Relaxed structures: Pm-3m ScPt3(100) on R-3m RbDyS2(10-11)

8 cells of ScPt3(100) on 4 of RbDyS2(10-11), with [001] along [01-1-1]; the film is strained by +0.2% and −1.7% in the plane and +1.0% along its normal. The learned potential PET-MAD placed the film on the substrate, for up to three pairs of terminations. DFT then relaxed up to 6 Å on each side of the interface, with the rest of the substrate held and the rest of the film rigid, and the same atoms of each slab alone.

The interface (24 Dy, 72 Pt, 24 Rb, 48 S and 24 Sc atoms), relaxed in r2SCAN+rVV10:
192
Lattice="-2.0206 7.698 0 -14.1445 -7.698 0 0 0 46.08" pbc="T T F"
Rb -12.148 -2.869 6.948
Rb -6.086 4.829 6.948
S -14.114 -0.584 7.95
S -6.031 -0.584 7.95
S -10.135 -0.64 7.986
S -2.052 -0.64 7.986
Dy -14.157 -7.01 9.051
Dy -12.114 0.747 9.096
Dy -8.095 0.688 9.051
Dy -4.031 0.748 9.096
S -12.141 -5.164 9.771
S -10.086 2.468 9.836
S -6.079 2.534 9.771
S -2.003 2.468 9.836
Rb -14.196 -2.724 10.491
Rb -10.049 -2.741 10.515
Rb -6.114 -2.724 10.491
Rb -3.987 4.957 10.515
S -12.135 -0.23 11.544
S -8.07 -0.226 11.532
S -4.053 -0.23 11.544
S -2.008 7.471 11.532
Dy -12.126 -6.208 12.385
Dy -10.099 1.468 12.395
Dy -6.064 1.49 12.385
Dy -2.017 1.468 12.395
S -14.145 -4.605 13.321
S -10.103 -4.605 13.321
S -8.083 3.093 13.321
S -4.041 3.093 13.321
Rb -12.124 -2.122 14.12
Rb -8.083 -2.122 14.12
Rb -4.041 -2.122 14.12
Rb -2.021 5.576 14.12
S -14.145 0.361 14.92
S -10.103 0.361 14.92
S -6.062 0.361 14.92
S -2.021 0.361 14.92
Dy -14.145 -5.705 15.85
Dy -12.124 1.993 15.85
Dy -8.083 1.993 15.85
Dy -4.041 1.993 15.85
S -12.124 -4.074 16.78
S -8.083 -4.074 16.78
S -6.062 3.624 16.78
S -2.021 3.624 16.78
Rb -14.145 -1.591 17.58
Rb -10.103 -1.591 17.58
Rb -6.062 -1.591 17.58
Rb -4.041 6.107 17.58
S -14.145 -6.806 18.38
S -12.124 0.892 18.38
S -8.083 0.892 18.38
S -4.041 0.892 18.38
Dy -12.124 -5.175 19.31
Dy -10.103 2.523 19.31
Dy -6.062 2.523 19.31
Dy -2.021 2.523 19.31
S -14.145 -3.544 20.24
S -10.103 -3.544 20.24
S -8.083 4.154 20.24
S -4.041 4.154 20.24
Rb -12.124 -1.061 21.039
Rb -8.083 -1.061 21.039
Rb -4.041 -1.061 21.039
Rb -2.021 6.637 21.039
S -12.124 -6.276 21.839
S -10.103 1.422 21.839
S -6.062 1.422 21.839
S -2.021 1.422 21.839
Dy -10.11 -4.589 22.702
Dy -14.116 -4.642 22.794
Dy -8.066 3.054 22.815
Dy -4.047 3.051 22.817
S -8.066 -3.066 23.708
S -12.144 -2.986 23.746
S -1.996 4.57 23.835
S -6.04 4.619 23.968
Rb -10.027 -0.535 24.305
Rb -14.258 -0.594 24.403
Rb -1.725 -0.541 24.384
Rb -6.317 -0.606 24.554
S -12.179 2.03 25.084
S -14.003 -5.823 25.294
S -8.169 1.849 25.285
S -3.965 1.886 25.261
Dy -8.208 -4.271 26.255
Dy -12.047 -4.181 26.329
Dy -1.836 3.276 26.357
Dy -6.111 3.043 26.477
Rb -3.901 -0.832 26.634
S -10.008 -2.373 26.792
Rb -12.183 -0.183 26.832
S -14.156 -2.523 27.133
S -6.07 -2.937 27.262
S -3.578 5.081 27.669
Pt -10.88 -5.133 29.035
Pt -13.245 -3.721 29.012
Pt -9.538 -2.768 29.046
Pt -2.946 3.06 29.018
Pt -9.164 3.55 29.047
Pt -1.566 5.504 29.046
Pt -5.813 -1.58 29.134
Pt -1.952 -0.689 29.141
Pt -0.56 1.67 29.056
Pt -6.727 2.111 29.077
Pt -5.378 4.509 29.093
Pt -8.169 -0.203 29.16
Pt -14.348 0.241 29.192
Pt -4.369 0.783 29.174
Pt -10.504 1.188 29.166
Pt -11.876 -1.313 29.341
Pt -12.798 -5.483 31.045
Pt -2.427 1.202 31.049
Sc -1.051 3.574 31.009
Pt -7.211 4.096 31.046
Pt -8.961 -4.527 31.073
Sc -11.38 -3.186 31.079
Sc -7.637 -2.164 31.052
Pt -13.859 -1.722 31.085
Sc -3.822 -1.195 31.051
Pt -9.995 -0.733 31.124
Pt -6.227 0.195 31.101
Sc -12.424 0.729 31.051
Sc -8.624 1.677 31.066
Sc -4.841 2.637 31.07
Pt -3.4 5.054 31.087
Sc -2.063 7.474 31.061
Pt -6.719 2.169 33.049
Pt -10.893 -5.061 33.072
Pt -13.302 -3.619 33.056
Pt -9.507 -2.656 33.087
Pt -5.709 -1.697 33.077
Pt -11.915 -1.204 33.064
Pt -1.934 -0.715 33.07
Pt -8.113 -0.241 33.085
Pt -14.311 0.246 33.06
Pt -4.326 0.718 33.071
Pt -10.514 1.211 33.068
Pt -0.537 1.681 33.072
Pt -2.927 3.118 33.055
Pt -9.111 3.603 33.069
Pt -5.324 4.573 33.059
Pt -1.555 5.53 33.074
Pt -12.789 -5.534 35.062
Pt -9 -4.572 35.062
Sc -11.4 -3.131 35.064
Sc -7.611 -2.168 35.064
Pt -13.799 -1.685 35.062
Sc -3.822 -1.206 35.064
Pt -10.01 -0.723 35.062
Pt -6.221 0.239 35.062
Sc -12.41 0.718 35.064
Pt -2.433 1.201 35.062
Sc -8.621 1.68 35.064
Sc -4.833 2.643 35.064
Sc -1.044 3.605 35.064
Pt -7.232 4.088 35.062
Pt -3.443 5.05 35.062
Sc -2.054 7.454 35.064
Pt -10.892 -5.054 37.072
Pt -13.294 -3.61 37.074
Pt -9.505 -2.647 37.074
Pt -5.716 -1.685 37.074
Pt -11.903 -1.205 37.072
Pt -1.928 -0.723 37.074
Pt -8.114 -0.243 37.072
Pt -14.304 0.239 37.074
Pt -4.325 0.719 37.072
Pt -10.515 1.202 37.074
Pt -0.537 1.681 37.072
Pt -6.727 2.164 37.074
Pt -2.938 3.126 37.074
Pt -9.124 3.606 37.072
Pt -5.336 4.568 37.072
Pt -1.547 5.53 37.072
Pt -12.79 -5.535 39.036
Pt -9.001 -4.572 39.036
Pt -13.8 -1.686 39.036
Pt -10.011 -0.723 39.036
Pt -6.223 0.239 39.036
Pt -2.434 1.201 39.036
Pt -7.233 4.088 39.036
Pt -3.444 5.05 39.036
Sc -11.399 -3.129 39.123
Sc -7.61 -2.167 39.123
Sc -3.822 -1.205 39.123
Sc -12.409 0.72 39.123
Sc -8.621 1.682 39.123
Sc -4.832 2.644 39.123
Sc -1.043 3.606 39.123
Sc -2.054 7.455 39.123

The slab of R-3m RbDyS2(10-11) alone (24 Dy, 24 Rb and 48 S atoms), relaxed in r2SCAN+rVV10:
96
Lattice="-2.0206 7.698 0 -14.1445 -7.698 0 0 0 34.56" pbc="T T F"
Rb -12.148 -2.869 6.629
Rb -6.086 4.829 6.629
S -14.114 -0.584 7.631
S -6.031 -0.584 7.631
S -10.135 -0.64 7.667
S -2.052 -0.64 7.667
Dy -14.157 -7.01 8.733
Dy -8.095 0.688 8.733
Dy -12.114 0.747 8.777
Dy -4.031 0.748 8.777
S -12.141 -5.164 9.452
S -10.086 2.468 9.517
S -6.079 2.534 9.452
S -2.003 2.468 9.517
Rb -14.196 -2.724 10.172
Rb -10.049 -2.741 10.197
Rb -6.114 -2.724 10.172
Rb -3.987 4.957 10.197
S -12.135 -0.23 11.226
S -8.07 -0.226 11.214
S -4.053 -0.23 11.226
S -2.008 7.471 11.214
Dy -12.126 -6.208 12.066
Dy -10.099 1.468 12.076
Dy -6.064 1.49 12.066
Dy -2.017 1.468 12.076
S -14.145 -4.605 13.002
S -10.103 -4.605 13.002
S -8.083 3.093 13.002
S -4.041 3.093 13.002
Rb -12.124 -2.122 13.802
Rb -8.083 -2.122 13.802
Rb -4.041 -2.122 13.802
Rb -2.021 5.576 13.802
S -14.145 0.361 14.601
S -10.103 0.361 14.601
S -6.062 0.361 14.601
S -2.021 0.361 14.601
Dy -14.145 -5.705 15.532
Dy -12.124 1.993 15.532
Dy -8.083 1.993 15.532
Dy -4.041 1.993 15.532
S -12.124 -4.074 16.462
S -8.083 -4.074 16.462
S -6.062 3.624 16.462
S -2.021 3.624 16.462
Rb -14.145 -1.591 17.261
Rb -10.103 -1.591 17.261
Rb -6.062 -1.591 17.261
Rb -4.041 6.107 17.261
S -14.145 -6.806 18.061
S -12.124 0.892 18.061
S -8.083 0.892 18.061
S -4.041 0.892 18.061
Dy -12.124 -5.175 18.991
Dy -10.103 2.523 18.991
Dy -6.062 2.523 18.991
Dy -2.021 2.523 18.991
S -14.145 -3.544 19.921
S -10.103 -3.544 19.921
S -8.083 4.154 19.921
S -4.041 4.154 19.921
Rb -12.124 -1.061 20.721
Rb -8.083 -1.061 20.721
Rb -4.041 -1.061 20.721
Rb -2.021 6.637 20.721
S -12.124 -6.276 21.52
S -10.103 1.422 21.52
S -6.062 1.422 21.52
S -2.021 1.422 21.52
Dy -14.146 -4.656 22.439
Dy -10.101 -4.674 22.443
Dy -8.085 3.041 22.44
Dy -4.04 3.024 22.443
S -12.112 -2.956 23.291
S -8.094 -2.96 23.302
S -6.05 4.742 23.292
S -2.032 4.738 23.302
Rb -10.053 -0.458 24.337
Rb -1.968 -0.457 24.335
Rb -14.195 -0.446 24.316
Rb -6.113 -0.446 24.318
S -14.162 -5.651 24.992
S -8.1 2.047 24.991
S -12.11 1.982 25.057
S -4.027 1.982 25.058
Dy -12.134 -3.93 25.725
Dy -6.072 3.768 25.726
Dy -8.072 -3.878 25.763
Dy -2.01 3.821 25.763
S -14.114 -2.554 26.841
S -6.032 -2.557 26.843
S -10.133 -2.598 26.87
S -4.071 5.101 26.869
Rb -12.109 -0.317 27.905
Rb -4.029 -0.311 27.895

The strained slab of Pm-3m ScPt3(100) alone (72 Pt and 24 Sc atoms), relaxed in r2SCAN+rVV10:
96
Lattice="-2.0206 7.698 0 -14.1445 -7.698 0 0 0 23.04" pbc="T T F"
Pt -10.835 -4.94 6.53
Pt -13.235 -3.497 6.531
Pt -9.446 -2.535 6.531
Pt -5.657 -1.572 6.531
Pt -11.846 -1.091 6.53
Pt -1.869 -0.61 6.531
Pt -8.057 -0.129 6.53
Pt -14.245 0.352 6.531
Pt -4.268 0.833 6.53
Pt -10.457 1.314 6.531
Pt -0.479 1.796 6.53
Pt -6.668 2.276 6.531
Pt -2.879 3.239 6.531
Pt -9.067 3.72 6.53
Pt -5.279 4.682 6.53
Pt -1.49 5.644 6.53
Sc -11.341 -3.015 8.408
Sc -7.552 -2.054 8.408
Sc -3.763 -1.091 8.408
Sc -12.351 0.833 8.407
Sc -8.562 1.796 8.408
Sc -4.774 2.758 8.408
Sc -0.985 3.72 8.408
Sc -1.995 7.569 8.408
Pt -12.73 -5.421 8.456
Pt -8.941 -4.459 8.456
Pt -13.741 -1.572 8.456
Pt -9.951 -0.61 8.456
Pt -6.163 0.352 8.456
Pt -2.374 1.315 8.455
Pt -7.173 4.201 8.456
Pt -3.384 5.164 8.456
Pt -10.835 -4.94 10.449
Pt -13.235 -3.496 10.439
Pt -9.447 -2.534 10.439
Pt -5.658 -1.572 10.439
Pt -11.846 -1.091 10.449
Pt -1.869 -0.61 10.439
Pt -8.057 -0.129 10.449
Pt -14.246 0.353 10.439
Pt -4.268 0.834 10.449
Pt -10.457 1.315 10.439
Pt -0.48 1.796 10.449
Pt -6.668 2.277 10.439
Pt -2.879 3.239 10.439
Pt -9.068 3.72 10.449
Pt -5.279 4.683 10.449
Pt -1.49 5.645 10.449
Pt -12.73 -5.42 12.433
Pt -8.941 -4.457 12.433
Sc -11.341 -3.016 12.435
Sc -7.552 -2.054 12.435
Pt -13.74 -1.571 12.433
Sc -3.764 -1.092 12.435
Pt -9.951 -0.609 12.433
Pt -6.163 0.354 12.433
Sc -12.351 0.833 12.435
Pt -2.374 1.316 12.433
Sc -8.563 1.795 12.435
Sc -4.774 2.757 12.435
Sc -0.985 3.72 12.435
Pt -7.173 4.203 12.433
Pt -3.384 5.165 12.433
Sc -1.996 7.569 12.435
Pt -10.834 -4.94 14.444
Pt -13.235 -3.495 14.446
Pt -9.446 -2.533 14.446
Pt -5.658 -1.57 14.446
Pt -11.844 -1.091 14.444
Pt -1.869 -0.608 14.446
Pt -8.055 -0.128 14.444
Pt -14.245 0.354 14.446
Pt -4.267 0.834 14.444
Pt -10.457 1.316 14.446
Pt -0.478 1.796 14.444
Pt -6.668 2.279 14.446
Pt -2.879 3.241 14.446
Pt -9.066 3.721 14.444
Pt -5.277 4.683 14.444
Pt -1.488 5.645 14.444
Pt -12.731 -5.42 16.408
Pt -8.942 -4.458 16.408
Pt -13.741 -1.571 16.408
Pt -9.953 -0.609 16.408
Pt -6.164 0.354 16.408
Pt -2.375 1.316 16.408
Pt -7.174 4.203 16.408
Pt -3.386 5.165 16.408
Sc -11.34 -3.015 16.495
Sc -7.552 -2.053 16.495
Sc -3.763 -1.09 16.495
Sc -12.351 0.834 16.495
Sc -8.562 1.796 16.495
Sc -4.773 2.759 16.495
Sc -0.985 3.721 16.495
Sc -1.995 7.57 16.495

The interface (24 Dy, 72 Pt, 24 Rb, 48 S and 24 Sc atoms), relaxed in r2SCAN+rVV10:
192
Lattice="-2.0206 7.698 0 -14.1445 -7.698 0 0 0 46.08" pbc="T T F"
Rb -12.148 -2.869 6.933
Rb -6.086 4.829 6.933
S -14.114 -0.584 7.936
S -6.031 -0.584 7.936
S -10.135 -0.64 7.972
S -2.052 -0.64 7.972
Dy -14.157 -7.01 9.037
Dy -8.095 0.688 9.037
Dy -12.114 0.747 9.082
Dy -4.031 0.748 9.082
S -12.141 -5.164 9.757
S -10.086 2.468 9.822
S -6.079 2.534 9.757
S -2.003 2.468 9.822
Rb -14.196 -2.724 10.477
Rb -10.049 -2.741 10.501
Rb -6.114 -2.724 10.477
Rb -3.987 4.957 10.501
S -12.135 -0.23 11.53
S -8.07 -0.226 11.518
S -4.053 -0.23 11.53
S -2.008 7.471 11.518
Dy -12.126 -6.208 12.37
Dy -10.099 1.468 12.381
Dy -6.064 1.49 12.37
Dy -2.017 1.468 12.381
S -14.145 -4.605 13.307
S -10.103 -4.605 13.307
S -8.083 3.093 13.307
S -4.041 3.093 13.307
Rb -12.124 -2.122 14.106
Rb -8.083 -2.122 14.106
Rb -4.041 -2.122 14.106
Rb -2.021 5.576 14.106
S -14.145 0.361 14.906
S -10.103 0.361 14.906
S -6.062 0.361 14.906
S -2.021 0.361 14.906
Dy -14.145 -5.705 15.836
Dy -12.124 1.993 15.836
Dy -8.083 1.993 15.836
Dy -4.041 1.993 15.836
S -12.124 -4.074 16.766
S -8.083 -4.074 16.766
S -6.062 3.624 16.766
S -2.021 3.624 16.766
Rb -14.145 -1.591 17.566
Rb -10.103 -1.591 17.566
Rb -6.062 -1.591 17.566
Rb -4.041 6.107 17.566
S -14.145 -6.806 18.365
S -12.124 0.892 18.365
S -8.083 0.892 18.365
S -4.041 0.892 18.365
Dy -12.124 -5.175 19.295
Dy -10.103 2.523 19.295
Dy -6.062 2.523 19.295
Dy -2.021 2.523 19.295
S -14.145 -3.544 20.226
S -10.103 -3.544 20.226
S -8.083 4.154 20.226
S -4.041 4.154 20.226
Rb -12.124 -1.061 21.025
Rb -8.083 -1.061 21.025
Rb -4.041 -1.061 21.025
Rb -2.021 6.637 21.025
S -12.124 -6.276 21.825
S -10.103 1.422 21.825
S -6.062 1.422 21.825
S -2.021 1.422 21.825
Dy -10.102 -4.616 22.729
Dy -14.135 -4.64 22.77
Dy -8.099 3.073 22.782
Dy -4.098 3.079 22.782
S -8.086 -3.122 23.737
S -2.033 4.639 23.72
S -12.157 -3.03 23.799
S -6.088 4.712 23.834
Rb -1.782 -0.54 24.241
Rb -9.912 -0.663 24.382
Rb -6.275 -0.59 24.4
Rb -14.353 -0.555 24.5
S -12.186 1.884 25.084
S -8.143 1.809 25.25
S -14.274 -5.803 25.312
S -4.154 2.089 25.322
Dy -12.185 -4.416 26.281
Dy -2.067 3.521 26.256
Dy -10.201 3.178 26.395
Rb -3.841 -0.643 26.508
Dy -6.36 3.284 26.455
Rb -12.03 -0.511 26.723
S -14.087 -2.696 27.121
S -6.236 -2.429 27.098
S -10.091 -2.842 27.185
S -3.4 5.568 27.63
Sc -15.371 -1.456 29.12
Sc -7.97 0.462 29.139
Pt -10.285 1.881 29.128
Sc -14.416 -5.483 29.207
Pt -13.028 -3.075 29.215
Pt -9.314 -1.943 29.234
Pt -5.566 -1.065 29.193
Pt -1.733 -0.163 29.208
Pt -14.054 0.938 29.185
Pt -6.474 2.753 29.21
Pt -2.717 3.727 29.169
Sc -10.587 -4.463 29.267
Sc -6.838 -3.535 29.323
Sc -4.176 1.379 29.255
Sc -5.219 5.113 29.403
Sc -11.696 -0.515 29.518
Pt -2.22 1.801 31.075
Pt -13.968 -7.336 31.209
Pt -12.592 -4.917 31.231
Pt -8.793 -3.955 31.246
Pt -14.993 -3.477 31.21
Pt -7.45 -1.552 31.225
Pt -13.634 -1.075 31.215
Pt -3.658 -0.594 31.206
Pt -9.78 -0.097 31.239
Pt -6.048 0.808 31.187
Pt -8.412 2.263 31.246
Pt -3.225 5.654 31.226
Pt -11.214 -2.534 31.253
Pt -12.203 1.361 31.288
Pt -4.625 3.229 31.266
Pt -7.064 4.68 31.276
Sc -14.497 -5.411 33.21
Sc -6.923 -3.485 33.24
Pt -13.121 -2.999 33.235
Pt -9.323 -2.042 33.248
Sc -15.515 -1.563 33.234
Pt -5.534 -1.086 33.239
Sc -11.72 -0.596 33.229
Pt -1.751 -0.09 33.199
Sc -7.917 0.356 33.248
Pt -14.129 0.85 33.234
Sc -4.135 1.31 33.221
Pt -10.316 1.805 33.244
Pt -6.53 2.746 33.233
Pt -2.733 3.701 33.211
Sc -5.133 5.181 33.229
Sc -10.71 -4.44 33.254
Pt -13.989 -7.336 35.22
Pt -12.6 -4.931 35.219
Pt -8.811 -3.969 35.219
Pt -14.999 -3.487 35.22
Pt -11.21 -2.525 35.22
Pt -7.422 -1.563 35.22
Pt -13.61 -1.082 35.219
Pt -3.633 -0.601 35.22
Pt -9.822 -0.12 35.219
Pt -6.033 0.843 35.219
Pt -12.221 1.324 35.22
Pt -2.244 1.805 35.219
Pt -8.432 2.286 35.22
Pt -4.643 3.248 35.22
Pt -7.043 4.692 35.219
Pt -3.254 5.654 35.219
Pt -13.105 -3.006 37.196
Pt -9.316 -2.043 37.196
Pt -5.528 -1.081 37.196
Pt -1.739 -0.119 37.196
Pt -14.115 0.843 37.196
Pt -10.326 1.806 37.196
Pt -6.538 2.768 37.196
Pt -2.749 3.73 37.196
Sc -14.492 -5.412 37.257
Sc -10.704 -4.449 37.257
Sc -6.915 -3.487 37.257
Sc -15.503 -1.563 37.257
Sc -11.714 -0.6 37.257
Sc -7.925 0.362 37.257
Sc -4.136 1.324 37.257
Sc -5.147 5.173 37.257
Pt -13.988 -7.337 39.133
Pt -12.6 -4.932 39.129
Pt -8.811 -3.97 39.129
Pt -14.998 -3.488 39.133
Pt -11.209 -2.526 39.133
Pt -7.42 -1.564 39.133
Pt -13.61 -1.083 39.129
Pt -3.632 -0.602 39.133
Pt -9.822 -0.121 39.129
Pt -6.033 0.842 39.129
Pt -12.219 1.323 39.133
Pt -2.244 1.804 39.129
Pt -8.431 2.285 39.133
Pt -4.642 3.247 39.133
Pt -7.043 4.691 39.129
Pt -3.254 5.653 39.129

The strained slab of Pm-3m ScPt3(100) alone (72 Pt and 24 Sc atoms), relaxed in r2SCAN+rVV10:
96
Lattice="-2.0206 7.698 0 -14.1445 -7.698 0 0 0 23.04" pbc="T T F"
Sc -14.54 -5.369 6.599
Sc -10.751 -4.407 6.599
Sc -6.963 -3.445 6.599
Pt -13.151 -2.963 6.65
Pt -9.362 -2.001 6.65
Sc -15.55 -1.52 6.599
Pt -5.573 -1.039 6.65
Sc -11.762 -0.558 6.599
Pt -1.785 -0.077 6.65
Sc -7.973 0.404 6.599
Pt -14.161 0.886 6.65
Sc -4.184 1.367 6.599
Pt -10.372 1.848 6.65
Pt -6.584 2.81 6.65
Pt -2.795 3.772 6.65
Sc -5.194 5.216 6.599
Pt -14.035 -7.293 8.605
Pt -12.646 -4.888 8.585
Pt -8.857 -3.926 8.585
Pt -15.045 -3.445 8.605
Pt -11.256 -2.482 8.605
Pt -7.468 -1.52 8.605
Pt -13.656 -1.039 8.585
Pt -3.679 -0.558 8.605
Pt -9.867 -0.077 8.585
Pt -6.079 0.886 8.585
Pt -12.267 1.367 8.605
Pt -2.29 1.848 8.585
Pt -8.478 2.329 8.605
Pt -4.689 3.291 8.605
Pt -7.089 4.734 8.585
Pt -3.3 5.697 8.585
Sc -14.54 -5.369 10.592
Sc -10.751 -4.407 10.592
Sc -6.963 -3.445 10.592
Pt -13.151 -2.964 10.588
Pt -9.362 -2.001 10.588
Sc -15.55 -1.52 10.592
Pt -5.573 -1.039 10.588
Sc -11.762 -0.558 10.592
Pt -1.785 -0.077 10.588
Sc -7.973 0.404 10.592
Pt -14.161 0.885 10.588
Sc -4.184 1.367 10.592
Pt -10.372 1.848 10.588
Pt -6.584 2.81 10.588
Pt -2.795 3.772 10.588
Sc -5.195 5.216 10.592
Pt -14.035 -7.293 12.58
Pt -12.646 -4.888 12.58
Pt -8.857 -3.926 12.58
Pt -15.045 -3.445 12.58
Pt -11.256 -2.482 12.58
Pt -7.468 -1.52 12.58
Pt -13.656 -1.039 12.58
Pt -3.679 -0.558 12.58
Pt -9.867 -0.077 12.58
Pt -6.079 0.885 12.58
Pt -12.267 1.367 12.58
Pt -2.29 1.848 12.58
Pt -8.478 2.329 12.58
Pt -4.689 3.291 12.58
Pt -7.089 4.734 12.58
Pt -3.3 5.697 12.58
Sc -14.538 -5.369 14.617
Sc -10.75 -4.407 14.617
Sc -6.961 -3.444 14.617
Pt -13.151 -2.963 14.557
Pt -9.362 -2.001 14.557
Sc -15.549 -1.52 14.617
Pt -5.574 -1.038 14.557
Sc -11.76 -0.558 14.617
Pt -1.785 -0.076 14.557
Sc -7.971 0.405 14.617
Pt -14.161 0.886 14.557
Sc -4.183 1.367 14.617
Pt -10.373 1.848 14.557
Pt -6.584 2.811 14.557
Pt -2.795 3.773 14.557
Sc -5.193 5.216 14.617
Pt -14.034 -7.295 16.493
Pt -12.646 -4.889 16.49
Pt -8.857 -3.927 16.49
Pt -15.044 -3.446 16.493
Pt -11.255 -2.483 16.493
Pt -7.466 -1.521 16.493
Pt -13.656 -1.04 16.49
Pt -3.678 -0.559 16.493
Pt -9.867 -0.078 16.49
Pt -6.079 0.884 16.49
Pt -12.265 1.366 16.493
Pt -2.29 1.846 16.49
Pt -8.477 2.328 16.493
Pt -4.688 3.29 16.493
Pt -7.089 4.733 16.49
Pt -3.3 5.695 16.49
